Relaxed structures: Pm-3m YMg(110) on F-43m ScPdSb(100)

6 cells of YMg(110) on 6 of ScPdSb(100), with [1-11] along [001]; the film is strained by +1.9% and −3.9% in the plane and +0.1% along its normal. The learned potential PET-MAD placed the film on the substrate, for up to three pairs of terminations. DFT then relaxed up to 6 Å on each side of the interface, with the rest of the substrate held and the rest of the film rigid, and the same atoms of each slab alone.

The interface (30 Mg, 42 Pd, 42 Sb, 42 Sc and 30 Y atoms), relaxed in r2SCAN+rVV10:
186
Lattice="4.4745 4.4745 0 -13.4235 13.4235 0 0 0 48" pbc="T T F"
Pd -2.234 4.467 6.96
Pd -6.708 8.941 6.96
Pd -11.183 13.416 6.96
Sb 2.239 2.369 8.071
Sb 2.238 6.57 8.075
Sb -2.235 6.844 8.071
Sb -2.236 11.044 8.075
Sb -6.71 11.318 8.071
Sb -6.711 15.519 8.075
Sc 0.072 4.474 8.23
Sc 4.404 4.475 8.228
Sc -4.403 8.949 8.23
Sc -0.071 8.95 8.228
Sc -8.877 13.424 8.23
Sc -4.545 13.424 8.228
Pd 0.001 2.236 9.758
Pd -4.473 6.71 9.758
Pd 0 6.711 9.758
Pd -8.948 11.185 9.758
Pd -4.475 11.185 9.758
Pd -8.949 15.66 9.758
Sb 0.001 -0.001 11.325
Sc 2.238 2.242 11.294
Sb -4.474 4.473 11.325
Sb -0.002 4.473 11.325
Sc -2.237 6.716 11.294
Sc 2.238 6.709 11.293
Sb -8.948 8.948 11.325
Sb -4.476 8.948 11.325
Sc -6.711 11.191 11.294
Sc -2.236 11.184 11.293
Sb -8.951 13.422 11.325
Sc -6.711 15.658 11.293
Pd -2.237 4.474 12.88
Pd 2.237 4.475 12.88
Pd -6.712 8.949 12.88
Pd -2.237 8.949 12.88
Pd -11.186 13.424 12.88
Pd -6.712 13.424 12.88
Sc 0 0 14.462
Sb -2.237 2.237 14.462
Sb 2.237 2.237 14.462
Sc -4.474 4.474 14.462
Sc 0 4.474 14.462
Sb -6.712 6.712 14.462
Sb -2.237 6.712 14.462
Sc -8.949 8.949 14.462
Sc -4.475 8.949 14.462
Sb -11.186 11.186 14.462
Sb -6.712 11.186 14.462
Sc -8.949 13.424 14.462
Pd 0 2.237 16.044
Pd -4.474 6.712 16.044
Pd 0 6.712 16.044
Pd -8.949 11.186 16.044
Pd -4.475 11.186 16.044
Pd -8.949 15.661 16.044
Sb 0 0 17.626
Sc -2.237 2.237 17.626
Sc 2.237 2.237 17.626
Sb -4.474 4.474 17.626
Sb 0 4.474 17.626
Sc -6.712 6.712 17.626
Sc -2.237 6.712 17.626
Sb -8.949 8.949 17.626
Sb -4.475 8.949 17.626
Sc -11.186 11.186 17.626
Sc -6.712 11.186 17.626
Sb -8.949 13.424 17.626
Pd -2.237 4.474 19.208
Pd 2.237 4.475 19.208
Pd -6.712 8.949 19.208
Pd -2.237 8.949 19.208
Pd -11.186 13.424 19.208
Pd -6.712 13.424 19.208
Sc 0 0 20.79
Sb -2.237 2.237 20.79
Sb 2.237 2.237 20.79
Sc -4.474 4.474 20.79
Sc 0 4.474 20.79
Sb -6.712 6.712 20.79
Sb -2.237 6.712 20.79
Sc -8.949 8.949 20.79
Sc -4.475 8.949 20.79
Sb -11.186 11.186 20.79
Sb -6.712 11.186 20.79
Sc -8.949 13.424 20.79
Pd 0 2.237 22.372
Pd -4.474 6.712 22.372
Pd 0 6.712 22.372
Pd -8.949 11.186 22.372
Pd -4.475 11.186 22.372
Pd -8.949 15.661 22.372
Sb -0.028 4.459 23.946
Sc -6.705 6.73 23.946
Sc -2.245 6.694 23.946
Sb -0.012 8.942 23.945
Sb -8.922 8.964 23.947
Sb -4.464 8.956 23.946
Sc -11.177 11.207 23.948
Sc -11.197 15.641 23.948
Sb 4.46 4.463 23.958
Sc 2.225 6.672 23.952
Sc -6.7 11.227 23.952
Sb -8.936 13.436 23.958
Pd -2.268 4.418 25.503
Pd 2.201 4.412 25.502
Pd -2.238 8.95 25.497
Pd -6.683 9.007 25.504
Pd -11.187 13.424 25.504
Pd -6.677 13.486 25.503
Sb 2.155 2.188 27.122
Sc -0.069 4.43 27.134
Sb 2.108 6.639 27.087
Sb -2.226 6.667 27.064
Sb -6.726 6.758 27.065
Sc -0.045 8.776 27.145
Sc -8.883 8.995 27.135
Sc -4.432 9.124 27.146
Sb -11.107 11.236 27.123
Sb -6.587 11.261 27.089
Sc -8.907 13.63 27.13
Sc -8.994 17.694 27.13
Pd -4.476 6.714 28.525
Pd -0.18 2.002 28.675
Pd -8.775 11.427 28.677
Mg -1.79 7.199 29.94
Mg -2.695 10.708 29.941
Y 1.507 6.01 30.086
Y -5.992 11.897 30.089
Y 2.165 2.217 30.237
Y -11.12 11.219 30.239
Mg -0.803 3.86 30.405
Mg -8.154 9.569 30.405
Mg 4.38 4.421 30.461
Mg -8.862 13.488 30.461
Y -4.04 5.025 30.677
Y -4.92 8.407 30.677
Mg -11.192 13.429 32.824
Mg 1.599 4.027 32.89
Mg -6.088 13.875 32.89
Y -0.574 1.733 33.003
Y -1.422 5.447 32.995
Y -7.54 7.982 32.994
Y -2.243 8.953 32.954
Y -8.39 11.694 33.001
Y -8.954 15.665 33.02
Mg 0.933 7.503 33.118
Mg -5.422 10.401 33.118
Mg -4.48 6.715 33.288
Y 1.858 1.868 35.727
Mg -1.125 3.359 35.727
Mg 4.095 4.105 35.727
Y -4.108 4.851 35.727
Y 1.112 5.597 35.727
Mg -1.871 7.088 35.727
Y -4.854 8.58 35.727
Mg -7.837 10.071 35.727
Mg -2.616 10.817 35.727
Y -10.82 11.563 35.727
Y -5.599 12.308 35.727
Mg -8.582 13.8 35.727
Y -0.752 1.495 38.446
Mg 1.489 3.732 38.358
Y -1.497 5.224 38.446
Mg -4.477 6.715 38.358
Mg 0.743 7.461 38.358
Y -7.463 8.207 38.446
Y -2.243 8.953 38.446
Mg -5.223 10.444 38.358
Y -8.209 11.936 38.446
Mg -11.189 13.427 38.358
Mg -5.969 14.173 38.358
Y -8.955 15.665 38.446
Y 1.857 1.869 40.965
Y -4.109 4.852 40.965
Y 1.111 5.598 40.965
Y -4.855 8.581 40.965
Y -10.821 11.564 40.965
Y -5.601 12.31 40.965
Mg -1.126 3.361 41.107
Mg 4.094 4.107 41.107
Mg -1.872 7.09 41.107
Mg -7.838 10.073 41.107
Mg -2.618 10.818 41.107
Mg -8.584 13.801 41.107

The strained slab of Pm-3m YMg(110) alone (30 Mg and 30 Y atoms), relaxed in r2SCAN+rVV10:
60
Lattice="4.4745 4.4745 0 -13.4235 13.4235 0 0 0 24" pbc="T T F"
Mg -1.128 3.343 6.637
Mg 4.081 4.122 6.631
Mg -1.885 7.112 6.614
Mg -7.852 10.072 6.64
Mg -2.635 10.798 6.647
Mg -8.582 13.8 6.644
Y -4.872 8.562 6.748
Y 1.866 1.864 6.761
Y -4.11 4.866 6.757
Y 1.099 5.598 6.754
Y -10.822 11.569 6.75
Y -5.62 12.316 6.754
Y -0.751 1.496 9.298
Y -1.51 5.225 9.284
Y -7.473 8.204 9.295
Y -2.242 8.94 9.29
Mg -5.219 10.431 9.348
Y -8.207 11.935 9.299
Y -8.958 15.671 9.294
Mg 1.483 3.735 9.366
Mg -4.493 6.721 9.367
Mg 0.749 7.454 9.364
Mg -11.181 13.426 9.368
Mg -5.979 14.183 9.362
Y 1.857 1.866 12.006
Mg -1.127 3.358 12.006
Mg 4.094 4.103 12.006
Y -4.109 4.849 12.006
Y 1.111 5.595 12.006
Mg -1.872 7.086 12.006
Y -4.855 8.578 12.006
Mg -7.838 10.069 12.006
Mg -2.618 10.815 12.006
Y -10.821 11.561 12.006
Y -5.601 12.307 12.006
Mg -8.584 13.798 12.006
Mg 1.487 3.73 14.637
Mg -4.479 6.713 14.637
Mg 0.741 7.459 14.637
Mg -5.225 10.442 14.637
Mg -11.191 13.425 14.637
Mg -5.97 14.171 14.637
Y -0.753 1.493 14.724
Y -1.499 5.222 14.724
Y -7.465 8.205 14.724
Y -2.245 8.951 14.724
Y -8.211 11.934 14.724
Y -8.957 15.663 14.724
Y 1.855 1.867 17.244
Y -4.111 4.85 17.244
Y 1.109 5.596 17.244
Y -4.857 8.579 17.244
Y -10.823 11.562 17.244
Y -5.602 12.308 17.244
Mg -1.128 3.359 17.386
Mg 4.093 4.105 17.386
Mg -1.874 7.088 17.386
Mg -7.84 10.071 17.386
Mg -2.619 10.817 17.386
Mg -8.585 13.8 17.386
